Relaxed point defects in Zn3WN4 (Pmn21)

Each is one defect in a periodic cell, named by the atoms that it adds and removes. Nearby atoms may have rearranged, and its site needn't be the most stable one. Unless it was free, the lattice is the bulk crystal's, which may come from another functional.

One Zn vacancy (N32W8Zn23, net moment 1.9 μB), relaxed in r2SCAN:
63
Lattice="6.5141 5.6345 -5.3083 6.5141 -5.6345 -5.3083 -6.5141 -5.6345 -5.3083" pbc="T T T"
N 4.979 -3.796 -13.912
N 8.049 -3.796 -13.912
W 6.514 -4.68 -13.292
N 6.514 -4.68 -11.432
N 1.714 -7.47 -11.252
N 3.254 -4.82 -11.253
N 4.617 -1.946 -11.321
N 8.411 -1.946 -11.321
N 1.681 -1.815 -11.252
Zn 1.643 -9.384 -10.633
W 3.252 -6.589 -10.634
Zn 4.893 -3.761 -10.625
Zn 8.135 -3.761 -10.625
Zn 1.649 -3.74 -10.622
W 3.236 -0.948 -10.632
W 9.793 -0.948 -10.632
N 3.252 -6.588 -8.776
N 3.259 -0.968 -8.765
N 9.769 -0.968 -8.765
N 0 -6.45 -8.585
N -1.56 -3.779 -8.615
N 1.56 -3.779 -8.615
N 4.975 -3.798 -8.6
N 8.053 -3.798 -8.6
N 0 -0.817 -8.591
N 4.957 1.843 -8.583
N 8.072 1.843 -8.583
N 6.514 -0.796 -8.381
Zn -1.593 -7.484 -7.961
Zn 1.593 -7.484 -7.961
Zn 3.253 -4.682 -7.979
W 6.514 -4.677 -7.984
W 0 -4.638 -7.991
Zn -1.63 -1.88 -7.956
Zn 1.63 -1.88 -7.956
Zn 4.893 -1.874 -8.002
Zn 8.135 -1.874 -8.002
Zn 3.25 0.942 -7.98
Zn 9.778 0.942 -7.98
W 6.514 0.982 -7.954
N 0 -4.499 -6.193
N 6.514 -4.666 -6.123
N 6.514 1.003 -6.079
N -3.254 -4.812 -5.954
N 3.254 -4.812 -5.954
N -1.723 -1.836 -5.93
N 1.723 -1.836 -5.93
N 4.8 -1.836 -5.943
N 3.26 0.814 -5.945
N 4.833 3.82 -5.943
Zn -1.623 -3.787 -5.308
Zn 1.623 -3.787 -5.308
Zn 4.871 -3.75 -5.325
Zn 0 -0.956 -5.329
W 3.262 -0.954 -5.326
Zn 6.514 -0.94 -5.314
Zn 4.865 1.895 -5.314
Zn 6.514 4.71 -5.311
N 3.263 -0.954 -3.468
N 0 -0.808 -3.293
Zn -1.627 -1.865 -2.68
Zn 1.627 -1.865 -2.68
Zn 3.261 0.953 -2.67
